Relaxed structures: I4/mmm In(101) on P63/mmc Tc(10-10)

8 cells of In(101) on 6 of Tc(10-10), with [1-3-1] along [1-210]; the film is strained by −1.2% and −4.7% in the plane and +4.9% along its normal. The learned potential PET-MAD placed the film on the substrate, for up to three pairs of terminations. DFT then relaxed up to 6 Å on each side of the interface, with the rest of the substrate held and the rest of the film rigid, and the same atoms of each slab alone.

The interface (In40Tc60), relaxed in r2SCAN+rVV10:
100
Lattice="5.4666 0 0 0 13.1295 0 0 0 38.4" pbc="T T F"
Tc 2.731 3.28 7.394
Tc 5.464 3.28 7.394
Tc 2.731 7.657 7.394
Tc 5.464 7.657 7.394
Tc 2.731 12.033 7.394
Tc 5.464 12.033 7.394
Tc 1.371 1.089 8.067
Tc 4.104 1.089 8.067
Tc 1.371 5.466 8.067
Tc 4.104 5.466 8.067
Tc 1.371 9.842 8.067
Tc 4.104 9.842 8.067
Tc 1.365 3.28 9.614
Tc 4.098 3.28 9.614
Tc 1.365 7.657 9.614
Tc 4.098 7.657 9.614
Tc 1.365 12.034 9.614
Tc 4.098 12.034 9.614
Tc 2.732 1.091 10.412
Tc 5.466 1.091 10.412
Tc 2.732 5.467 10.412
Tc 5.466 5.467 10.412
Tc 2.732 9.844 10.412
Tc 5.466 9.844 10.412
Tc 0 3.282 12.027
Tc 2.733 3.282 12.027
Tc 0 7.659 12.027
Tc 2.733 7.659 12.027
Tc 0 12.035 12.027
Tc 2.733 12.035 12.027
Tc 1.366 1.093 12.801
Tc 4.099 1.089 12.801
Tc 1.367 5.468 12.801
Tc 4.099 5.468 12.802
Tc 1.364 9.846 12.798
Tc 4.101 9.844 12.796
Tc 1.381 3.282 14.389
Tc 4.091 3.282 14.385
Tc 1.36 7.654 14.39
Tc 4.112 7.657 14.391
Tc 1.362 12.036 14.39
Tc 4.113 12.037 14.391
Tc 0.004 1.093 15.195
Tc 2.736 1.092 15.199
Tc 0.002 5.471 15.194
Tc 2.737 5.471 15.2
Tc 0.003 9.846 15.201
Tc 2.738 9.847 15.173
Tc 5.466 3.282 16.615
Tc 2.733 7.657 16.636
Tc 2.734 12.037 16.638
Tc 2.734 3.282 16.703
Tc 0.001 7.651 16.701
Tc 0.001 12.042 16.7
Tc 1.372 1.094 17.506
Tc 4.103 1.093 17.508
Tc 1.371 5.465 17.506
Tc 4.103 5.473 17.509
Tc 1.376 9.844 17.485
Tc 4.097 9.847 17.482
In 0.007 3.277 19.338
In 2.741 8.078 19.41
In 2.738 11.603 19.413
In 0.006 6.6 19.729
In 0.004 13.08 19.723
In 2.736 1.698 19.904
In 2.736 4.857 19.902
In 5.465 9.84 19.94
In 0 3.268 22.353
In 2.741 8.194 22.41
In 2.741 11.47 22.414
In 0.003 6.562 22.684
In 0.003 13.104 22.678
In 2.736 1.628 22.804
In 2.736 4.908 22.803
In 0.015 9.833 22.822
In 1.75 0.02 25.474
In 4.483 1.661 25.474
In 1.75 3.303 25.474
In 4.483 4.944 25.474
In 1.75 6.585 25.474
In 4.483 8.226 25.474
In 1.75 9.867 25.474
In 4.483 11.508 25.474
In 0.849 1.635 28.265
In 3.582 3.276 28.265
In 0.849 4.917 28.265
In 3.582 6.559 28.265
In 0.849 8.2 28.265
In 3.582 9.841 28.265
In 0.849 11.482 28.265
In 3.582 13.123 28.265
In 2.691 1.626 31.053
In 5.424 3.267 31.053
In 2.691 4.909 31.053
In 5.424 6.55 31.053
In 2.691 8.191 31.053
In 5.424 9.832 31.053
In 2.691 11.473 31.053
In 5.424 13.114 31.053

The strained slab of I4/mmm In(101) alone (In40), relaxed in r2SCAN+rVV10:
40
Lattice="5.4666 0 0 0 13.1295 0 0 0 25.6" pbc="T T F"
In 3.618 0.079 7.2
In 0.883 1.715 7.199
In 3.617 3.361 7.199
In 0.885 4.997 7.192
In 3.618 6.643 7.202
In 0.886 8.279 7.196
In 3.619 9.924 7.193
In 0.885 11.563 7.189
In 5.456 0.073 9.979
In 2.725 1.718 9.981
In 5.462 3.358 9.976
In 2.731 5 9.98
In 5.466 6.64 9.975
In 2.728 8.285 9.982
In 5.457 9.923 9.974
In 2.721 11.565 9.975
In 1.815 0.056 12.799
In 4.548 1.697 12.799
In 1.815 3.338 12.799
In 4.548 4.979 12.799
In 1.815 6.62 12.799
In 4.548 8.262 12.799
In 1.815 9.903 12.799
In 4.548 11.544 12.799
In 3.647 0.029 15.59
In 0.914 1.671 15.59
In 3.647 3.312 15.59
In 0.914 4.953 15.59
In 3.647 6.594 15.59
In 0.914 8.235 15.59
In 3.647 9.877 15.59
In 0.914 11.518 15.59
In 0.022 0.021 18.377
In 2.756 1.662 18.377
In 0.022 3.303 18.377
In 2.756 4.944 18.377
In 0.022 6.585 18.377
In 2.756 8.227 18.377
In 0.022 9.868 18.377
In 2.756 11.509 18.377
